Relaxed structures: Im-3m Na(100) on I4/mcm Fe2B(101)

4 cells of Na(100) on 4 of Fe2B(101), with [001] along [1-1-1]; the film is strained by −0.3% and −3.8% in the plane and +3.3% along its normal. The learned potential PET-MAD placed the film on the substrate, for up to three pairs of terminations. DFT then relaxed up to 6 Å on each side of the interface, with the rest of the substrate held and the rest of the film rigid, and the same atoms of each slab alone.

The interface (B28Fe56Na24), relaxed in r2SCAN+rVV10:
108
Lattice="4.168 0 0 0.1164 16.1121 0 0 0 36" pbc="T T F"
Fe 1.745 3.475 6.532
Fe 2.816 7.503 6.532
Fe 3.887 11.531 6.532
Fe 0.79 15.559 6.532
B 1.723 1.325 6.801
B 2.794 5.353 6.801
B 3.865 9.381 6.801
B 0.768 13.409 6.801
Fe 3.807 1.857 7.071
Fe 0.71 5.885 7.071
Fe 1.781 9.913 7.071
Fe 2.852 13.941 7.071
Fe 3.807 3.998 8.156
Fe 0.71 8.025 8.156
Fe 1.781 12.053 8.156
Fe 2.852 16.081 8.156
B 0.652 0.501 8.426
B 1.723 4.529 8.426
B 2.794 8.557 8.426
B 3.865 12.585 8.426
Fe 1.701 2.379 8.695
Fe 2.772 6.407 8.695
Fe 3.844 10.435 8.695
Fe 0.747 14.463 8.695
Fe 3.771 1.828 9.781
Fe 0.673 5.856 9.781
Fe 1.745 9.884 9.781
Fe 2.816 13.912 9.781
B 0.652 3.706 10.05
B 1.723 7.734 10.05
B 2.794 11.762 10.05
B 3.865 15.79 10.05
Fe 1.665 0.209 10.32
Fe 2.736 4.238 10.32
Fe 3.807 8.266 10.32
Fe 0.71 12.294 10.32
Fe 1.665 2.35 11.405
Fe 2.736 6.378 11.405
Fe 3.807 10.406 11.405
Fe 0.71 14.434 11.405
B 3.749 2.882 11.675
B 0.652 6.91 11.675
B 1.723 10.938 11.675
B 2.794 14.966 11.675
Fe 3.734 0.727 11.942
Fe 0.638 4.752 11.938
Fe 1.705 8.783 11.936
Fe 2.775 12.813 11.938
Fe 1.629 0.189 13.043
Fe 2.702 4.212 13.039
Fe 3.768 8.243 13.033
Fe 0.668 12.273 13.035
B 2.699 2.074 13.284
B 3.766 6.102 13.278
B 0.66 10.131 13.279
B 1.736 14.161 13.281
Fe 0.606 2.581 13.584
Fe 1.674 6.614 13.574
Fe 2.736 10.646 13.57
Fe 3.812 14.676 13.575
Fe 3.656 0.701 14.634
Fe 0.564 4.723 14.611
Fe 1.623 8.754 14.609
Fe 2.687 12.785 14.62
B 2.64 5.252 14.943
B 3.701 9.278 14.937
B 0.594 13.304 14.945
B 1.56 1.221 14.97
Fe 2.681 3.074 15.245
Fe 3.746 7.108 15.23
Fe 0.628 11.136 15.228
Fe 1.722 15.162 15.239
Fe 1.657 6.585 16.334
Fe 2.699 10.607 16.291
Fe 3.814 14.643 16.308
B 0.591 0.452 16.436
Fe 0.591 2.55 16.374
B 1.682 4.505 16.386
B 2.738 8.533 16.383
B 3.766 12.549 16.415
Fe 2.699 0.913 16.799
Fe 3.812 4.999 16.756
Fe 0.688 9.001 16.769
Fe 1.7 12.965 16.777
Na 2.431 3.43 18.693
Na 3.164 7.324 18.714
Na 3.799 11.175 18.799
Na 2.994 14.455 18.993
Na 0.596 0.891 19.292
Na 0.738 5.238 20.853
Na 1.169 9.057 20.981
Na 1.141 12.915 21.316
Na 2.908 2.813 22.661
Na 3.162 15.361 22.772
Na 3.027 6.991 23.149
Na 3.16 10.939 23.218
Na 0.929 0.953 25.244
Na 0.958 4.981 25.244
Na 0.987 9.009 25.244
Na 1.016 13.037 25.244
Na 3.019 2.957 27.391
Na 3.048 6.985 27.391
Na 3.077 11.013 27.391
Na 3.107 15.041 27.391
Na 0.922 0.946 29.57
Na 0.951 4.974 29.57
Na 0.98 9.002 29.57
Na 1.009 13.03 29.57

The strained slab of Im-3m Na(100) alone (Na24), relaxed in r2SCAN+rVV10:
24
Lattice="4.168 0 0 0.1164 16.1121 0 0 0 24" pbc="T T F"
Na 3.03 2.988 6.592
Na 3.043 7.017 6.589
Na 3.089 11.038 6.589
Na 3.115 15.066 6.582
Na 0.93 0.963 8.808
Na 0.942 4.995 8.828
Na 0.982 9.026 8.823
Na 1.012 13.056 8.821
Na 3.015 2.971 10.952
Na 3.042 7.014 10.963
Na 3.074 11.037 10.958
Na 3.11 15.069 10.954
Na 0.92 0.969 13.091
Na 0.949 4.997 13.091
Na 0.978 9.025 13.091
Na 1.008 13.053 13.091
Na 3.01 2.972 15.238
Na 3.039 7 15.238
Na 3.068 11.028 15.238
Na 3.098 15.056 15.238
Na 0.913 0.962 17.418
Na 0.942 4.99 17.418
Na 0.971 9.018 17.418
Na 1 13.046 17.418
